Relaxed surfaces of Zn4HgBeTe6 (P-421m)

Miller indices refer to the conventional cell with roughly a = 6.1 Å, c = 18.1 Å. A slab's termination, or an adsorbate's site, needn't be the most stable one. Unless it was free, the lattice is the bulk crystal's, which may come from another functional.

A (103) slab (6 Be, 6 Hg, 36 Te and 24 Zn atoms), relaxed in r2SCAN+rVV10:
72
Lattice="6.0949 0 0 0 25.7108 0 0 0 25.2214" pbc="T T F"
Te 1.269 15.04 6.881
Te 1.697 10.762 6.974
Te 1.586 23.329 7.05
Te 1.53 1.937 7.082
Te 1.483 18.975 7.101
Te 1.764 6.162 7.202
Zn 0.357 4.102 7.845
Hg 0.37 8.48 7.783
Zn 0.353 12.805 7.784
Be 0.307 17.022 7.793
Zn 0.359 21.189 7.804
Zn 0.362 25.467 7.782
Hg 2.889 14.809 9.149
Zn 2.939 1.971 9.288
Te 4.358 4.205 9.341
Be 2.971 6.241 9.306
Zn 2.9 10.553 9.294
Zn 2.948 19.083 9.277
Zn 2.919 23.407 9.311
Te 4.617 17.039 9.363
Te 4.448 21.249 9.428
Te 4.488 25.539 9.432
Te 4.304 8.305 9.514
Te 4.591 12.591 9.568
Te 1.614 6.363 11.389
Te 1.256 10.641 11.396
Te 1.483 19.045 11.502
Te 1.412 23.342 11.508
Te 1.591 1.848 11.588
Hg 6.027 4.118 11.636
Zn 5.989 8.374 11.569
Be 5.995 12.695 11.599
Te 1.33 14.691 11.556
Zn 6.018 16.914 11.61
Zn 6.012 21.167 11.561
Zn 6.006 25.519 11.608
Be 2.948 1.884 13.622
Hg 2.979 10.46 13.586
Te 4.639 12.731 13.633
Zn 2.959 14.77 13.614
Zn 2.971 23.375 13.611
Zn 2.942 6.204 13.652
Te 4.459 16.947 13.714
Zn 2.965 19.122 13.66
Te 4.53 21.244 13.72
Te 4.377 25.598 13.665
Te 4.304 3.937 13.826
Te 4.662 8.216 13.833
Te 1.544 1.987 15.653
Te 1.257 6.274 15.707
Te 1.44 14.75 15.79
Te 1.401 19.04 15.794
Zn 5.948 4.025 15.927
Be 6.018 8.337 15.915
Te 1.31 10.373 15.881
Zn 5.986 12.607 15.934
Zn 5.967 16.882 15.91
Zn 5.996 21.206 15.944
Te 1.57 23.25 15.859
Hg 5.937 25.48 16.072
Zn 3.401 1.774 17.438
Hg 3.417 6.099 17.439
Zn 3.405 10.476 17.376
Zn 3.41 14.822 17.439
Zn 3.406 19.1 17.417
Be 3.354 23.267 17.429
Te 4.812 8.416 18.019
Te 4.578 12.642 18.139
Te 4.53 21.315 18.12
Te 4.744 3.817 18.248
Te 4.634 16.961 18.172
Te 4.316 25.249 18.341

A (103) slab (6 Be, 6 Hg, 36 Te and 24 Zn atoms), relaxed in r2SCAN+rVV10:
72
Lattice="6.0949 0 0 0 25.7108 0 0 0 25.1896" pbc="T T F"
Te 4.689 0.062 6.949
Te 4.354 12.894 6.895
Te 4.591 4.283 7.054
Te 4.65 8.549 7.06
Te 4.512 16.859 7.103
Te 4.82 21.149 7.145
Hg 3.41 23.453 7.695
Zn 3.399 2.124 7.785
Zn 3.395 10.676 7.803
Be 3.376 14.881 7.768
Zn 3.413 19.091 7.803
Zn 3.401 6.43 7.852
Hg 5.936 12.789 9.206
Zn 6.015 17.017 9.244
Zn 5.946 25.607 9.243
Zn 5.982 4.173 9.268
Zn 5.969 8.49 9.326
Te 1.608 14.988 9.336
Te 1.294 19.266 9.262
Be 6.002 21.305 9.265
Te 1.429 2.029 9.444
Te 1.262 23.363 9.432
Te 1.4 6.33 9.494
Te 1.528 10.546 9.583
Te 4.618 21.38 11.326
Te 4.348 8.563 11.445
Te 4.443 25.609 11.447
Te 4.524 4.2 11.507
Hg 2.985 19.088 11.52
Zn 2.938 23.429 11.496
Zn 2.948 2.077 11.623
Zn 2.956 6.321 11.641
Be 2.959 10.593 11.591
Te 4.351 12.61 11.578
Zn 2.977 14.855 11.601
Te 4.688 16.866 11.551
Zn 6.003 21.261 13.549
Te 1.641 10.716 13.639
Zn 6.024 12.726 13.589
Te 1.303 14.972 13.612
Be 6.007 16.989 13.599
Zn 5.996 25.505 13.567
Te 1.395 1.973 13.743
Zn 5.986 4.153 13.694
Hg 6.033 8.494 13.669
Te 1.301 19.019 13.744
Te 1.477 23.382 13.683
Te 1.571 6.202 13.864
Te 4.575 17.036 15.607
Te 4.447 21.252 15.696
Te 4.477 25.553 15.746
Te 4.309 4.219 15.758
Zn 2.898 1.975 15.947
Be 2.955 6.277 15.924
Te 4.341 8.316 15.928
Zn 2.967 10.565 15.946
Te 4.655 12.593 15.853
Zn 2.921 19.092 15.864
Zn 2.934 23.409 15.922
Hg 2.888 14.793 15.983
Zn 0.354 21.152 17.338
Zn 0.366 8.491 17.387
Be 0.329 12.701 17.422
Zn 0.347 16.906 17.387
Zn 0.351 25.458 17.405
Hg 0.363 4.129 17.495
Te 1.773 6.433 18.045
Te 1.464 10.723 18.087
Te 1.602 19.032 18.13
Te 1.544 23.299 18.135
Te 1.642 1.809 18.241
Te 1.306 14.688 18.295

A (110) slab (6 Be, 6 Hg, 36 Te and 24 Zn atoms), relaxed in r2SCAN+rVV10 with the first 24 atoms held:
72
Lattice="8.6195 0 0 0 18.0753 0 0 0 25.2757" pbc="T T F"
Te 2.155 1.5 11.44
Te 6.465 13.577 11.491
Te 6.465 7.523 11.628
Zn 0 0 11.681
Zn 4.31 0 11.681
Zn 0 6.004 11.681
Zn 4.31 6.004 11.681
Te 2.155 7.523 11.734
Zn 0 12.071 11.681
Zn 4.31 12.071 11.681
Te 6.465 1.5 11.922
Te 2.155 13.577 11.871
Hg 2.155 2.95 13.836
Be 6.465 3.033 13.836
Te 4.5 4.499 13.836
Te 8.43 4.499 13.836
Zn 6.465 8.96 13.836
Zn 2.155 9.116 13.836
Te 4.363 10.553 13.836
Te 8.567 10.553 13.836
Be 2.155 15.043 13.836
Hg 6.465 15.125 13.836
Te 0.241 16.576 13.836
Te 4.068 16.576 13.836
Te 6.465 1.519 6.9
Te 2.155 13.551 6.941
Te 6.465 7.592 7.229
Te 2.155 7.684 7.162
Te 2.155 1.703 7.405
Te 6.465 13.821 7.378
Zn 4.354 0.421 7.893
Zn 8.575 0.421 7.893
Zn 0.041 6.426 7.922
Zn 4.268 6.426 7.922
Zn 0.004 12.493 7.895
Zn 4.305 12.493 7.895
Hg 6.465 2.783 9.4
Zn 6.465 9.016 9.434
Hg 2.155 14.923 9.382
Be 2.155 3.009 9.472
Zn 2.155 8.936 9.467
Be 6.465 15.056 9.483
Te 0.159 4.443 9.564
Te 4.151 4.443 9.564
Te 0.027 10.518 9.555
Te 4.283 10.518 9.555
Te 4.497 16.531 9.561
Te 8.432 16.531 9.561
Te 6.465 1.449 15.696
Te 2.155 13.519 15.75
Te 2.155 7.482 15.893
Te 6.465 7.483 16.024
Zn 0.004 5.946 16.058
Zn 4.306 5.946 16.058
Zn 0.001 12.015 16.064
Zn 4.309 12.015 16.064
Zn 4.313 18.026 16.056
Zn 8.616 18.026 16.056
Te 6.465 13.562 16.183
Te 2.155 1.489 16.255
Be 2.155 3.438 17.614
Hg 6.465 3.41 17.644
Zn 2.155 9.424 17.582
Zn 6.465 9.513 17.617
Be 6.465 15.478 17.584
Hg 2.155 15.533 17.65
Te 0.22 4.625 18.321
Te 4.09 4.625 18.321
Te 0.032 10.677 18.324
Te 4.278 10.677 18.324
Te 4.559 16.695 18.31
Te 8.371 16.695 18.31

A (001) slab (2 Be, 2 Hg, 12 Te and 8 Zn atoms), relaxed in r2SCAN+rVV10 with the first 14 atoms held:
24
Lattice="6.0949 0 0 0 6.0949 0 0 0 32.2528" pbc="T T F"
Te 4.401 1.353 11.58
Te 1.694 4.742 11.58
Hg 0 3.047 13.031
Be 3.047 0 13.113
Te 1.658 1.39 14.579
Te 4.437 4.705 14.579
Zn 0 0 16.085
Zn 3.047 3.047 16.085
Te 4.609 1.561 17.603
Te 1.486 4.534 17.603
Zn 3.047 0 19.04
Zn 0 3.047 19.196
Te 1.561 1.486 20.633
Te 4.534 4.609 20.633
Hg 3.047 0 8.209
Te 1.213 1.834 8.488
Te 4.882 4.261 8.488
Zn 0 0 10.052
Zn 3.047 3.047 10.052
Zn 0 0 22.169
Zn 3.047 3.047 22.169
Be 0 3.047 23.74
Te 4.511 1.464 23.768
Te 1.584 4.631 23.768

A (111) slab (6 Be, 6 Hg, 36 Te and 24 Zn atoms), relaxed in r2SCAN+rVV10 with the first 24 atoms held:
72
Lattice="8.6195 0 0 4.3097 18.582 0 0 0 26.0267" pbc="T T F"
Zn 4.31 4.841 11.322
Zn 8.619 4.841 11.322
Be 10.774 14.133 11.322
Hg 6.465 14.213 11.341
Te 2.155 6.33 11.623
Te 6.465 6.306 11.726
Te 4.068 15.624 11.678
Te 8.861 15.624 11.678
Hg 6.465 1.37 12.71
Be 2.155 1.451 12.729
Zn 4.31 10.742 12.729
Zn 8.619 10.742 12.729
Te 10.774 12.251 12.894
Te 4.12 2.877 13.069
Te 8.809 2.877 13.069
Te 6.465 12.163 13.263
Zn 2.155 7.216 14.104
Zn 6.465 7.368 14.14
Zn 4.31 16.583 14.122
Zn 8.619 16.583 14.122
Te 6.465 18.098 14.235
Te 4.257 8.766 14.473
Te 8.672 8.766 14.473
Te 10.774 17.986 14.704
Te 6.465 7.625 7.236
Te 2.155 7.506 7.295
Te 4.595 16.832 7.313
Te 8.334 16.832 7.313
Hg 10.774 15.663 7.602
Zn 4.356 6.256 7.672
Zn 8.573 6.256 7.672
Be 6.465 15.453 7.731
Te 6.465 13.163 8.344
Te 4.471 3.903 8.742
Te 8.458 3.903 8.742
Hg 2.155 2.4 9.025
Be 6.465 2.662 9.009
Te 10.774 13.228 9.003
Zn 4.358 11.909 9.117
Zn 8.571 11.909 9.117
Zn 6.465 8.142 9.843
Zn 2.155 8.257 9.844
Te 6.465 0.523 9.932
Zn 4.283 17.505 9.866
Zn 8.647 17.505 9.866
Te 4.353 9.675 10.284
Te 8.576 9.675 10.284
Te 2.155 0.236 10.596
Be 6.465 13.12 15.616
Zn 4.31 3.729 15.652
Zn 8.619 3.729 15.652
Te 6.465 5.266 15.691
Te 2.155 5.249 15.833
Hg 10.774 12.987 15.755
Te 4.501 14.573 15.764
Te 8.429 14.573 15.764
Be 6.465 0.522 16.981
Zn 4.34 9.817 17.029
Zn 8.589 9.817 17.029
Hg 2.155 0.494 17.195
Te 6.465 11.354 17.219
Te 4.525 1.914 17.427
Te 8.404 1.914 17.427
Te 10.774 11.11 17.669
Zn 6.465 6.792 17.786
Zn 2.155 6.907 17.849
Zn 4.369 16.139 17.837
Zn 8.56 16.139 17.837
Te 10.774 17.228 18.575
Te 4.354 7.82 18.785
Te 8.575 7.82 18.785
Te 6.465 16.919 19.06

A (110) slab (12 Be, 12 Hg, 72 Te and 48 Zn atoms), relaxed in r2SCAN+rVV10:
144
Lattice="8.6195 0 0 0 36.1505 0 0 0 27.1892" pbc="T T F"
Te 4.343 10.569 6.893
Te 8.586 10.569 6.893
Te 0.273 16.62 6.895
Te 4.036 16.62 6.895
Te 4.564 4.53 6.959
Te 8.365 4.53 6.959
Hg 6.465 15.564 7.535
Hg 2.155 3.438 7.592
Zn 2.155 9.435 7.623
Be 2.155 15.411 7.643
Be 6.465 3.348 7.718
Zn 6.465 9.349 7.672
Te 6.465 19.595 8.671
Te 6.465 1.264 8.874
Te 2.155 31.514 8.881
Zn 0.039 18.187 9.044
Zn 4.271 18.187 9.044
Zn 4.321 11.986 9.115
Zn 8.608 11.986 9.115
Te 2.155 13.492 9.056
Te 2.155 25.701 9.067
Zn 4.326 5.91 9.21
Zn 8.603 5.91 9.21
Te 2.155 7.403 9.236
Te 6.465 25.604 9.172
Te 2.155 19.726 9.277
Te 6.465 31.842 9.344
Te 6.465 7.424 9.399
Te 6.465 13.474 9.441
Te 2.155 1.426 9.568
Zn 0.051 24.433 9.864
Zn 4.259 24.433 9.864
Zn 4.32 30.481 9.869
Zn 8.609 30.481 9.869
Zn 4.397 0.218 9.987
Zn 8.532 0.218 9.987
Hg 6.465 20.764 11.095
Te 4.551 16.541 11.228
Te 8.378 16.541 11.228
Te 0.053 10.468 11.331
Te 4.257 10.468 11.331
Be 2.155 21.01 11.298
Zn 2.155 26.97 11.345
Hg 2.155 32.803 11.344
Te 0.17 4.397 11.39
Te 4.14 4.397 11.39
Be 6.465 15.011 11.362
Hg 2.155 15.121 11.398
Zn 6.465 27.01 11.371
Be 2.155 2.956 11.549
Zn 2.155 8.881 11.46
Zn 6.465 9.04 11.515
Te 0.155 22.437 11.487
Te 4.155 22.437 11.487
Be 6.465 33.017 11.474
Hg 6.465 2.843 11.641
Te 0.018 28.532 11.552
Te 4.292 28.532 11.552
Te 4.485 34.476 11.652
Te 8.444 34.476 11.652
Te 2.155 19.42 13.236
Te 6.465 13.496 13.333
Zn 4.371 17.969 13.382
Zn 8.558 17.969 13.382
Te 2.155 1.471 13.488
Zn 0.014 11.98 13.468
Zn 4.296 11.98 13.468
Te 6.465 31.584 13.476
Zn 4.32 5.893 13.582
Zn 8.609 5.893 13.582
Te 2.155 7.413 13.627
Te 6.465 7.448 13.593
Zn 0.011 23.969 13.607
Zn 4.299 23.969 13.607
Te 2.155 25.523 13.596
Te 6.465 25.488 13.562
Te 2.155 13.509 13.713
Te 6.465 19.546 13.701
Zn 4.323 30.056 13.722
Zn 8.606 30.056 13.722
Zn 0.062 36.044 13.807
Zn 4.248 36.044 13.807
Te 2.155 31.571 13.856
Te 6.465 1.345 13.954
Te 0.175 16.401 15.538
Te 4.135 16.401 15.538
Hg 2.155 20.918 15.548
Te 4.328 10.457 15.638
Te 8.601 10.457 15.638
Be 6.465 21.031 15.64
Te 4.465 4.362 15.703
Te 8.465 4.362 15.703
Be 2.155 14.942 15.715
Zn 6.465 26.956 15.729
Zn 2.155 27.115 15.674
Zn 2.155 8.935 15.818
Zn 6.465 8.895 15.844
Hg 6.465 14.728 15.845
Te 4.479 22.472 15.799
Te 8.45 22.472 15.799
Be 2.155 33.087 15.827
Hg 6.465 33.196 15.791
Be 6.465 2.935 15.891
Te 4.363 28.544 15.859
Te 8.567 28.544 15.859
Te 0.242 34.616 15.961
Te 4.068 34.616 15.961
Hg 2.155 2.689 16.095
Zn 0.088 18.293 17.202
Zn 4.222 18.293 17.202
Zn 4.361 6.357 17.325
Zn 8.569 6.357 17.325
Zn 0.01 12.406 17.32
Zn 4.3 12.406 17.32
Te 6.465 19.502 17.622
Te 2.155 31.549 17.749
Te 2.155 13.767 17.845
Te 2.155 25.5 17.79
Te 6.465 1.651 17.912
Te 2.155 7.529 18.017
Zn 0.017 23.985 17.979
Zn 4.293 23.985 17.979
Te 6.465 25.479 17.953
Zn 4.348 0.112 18.145
Zn 8.581 0.112 18.145
Te 6.465 7.626 18.122
Zn 0.011 30.061 18.075
Zn 4.299 30.061 18.075
Te 6.465 31.567 18.134
Te 6.465 13.439 18.308
Te 2.155 19.339 18.316
Te 2.155 1.519 18.518
Be 2.155 21.423 19.471
Zn 2.155 27.424 19.517
Be 6.465 33.486 19.546
Hg 6.465 21.513 19.597
Zn 6.465 27.511 19.566
Hg 2.155 33.639 19.654
Te 0.254 22.605 20.231
Te 4.055 22.605 20.231
Te 0.033 28.644 20.297
Te 4.277 28.644 20.297
Te 4.583 34.695 20.295
Te 8.346 34.695 20.295
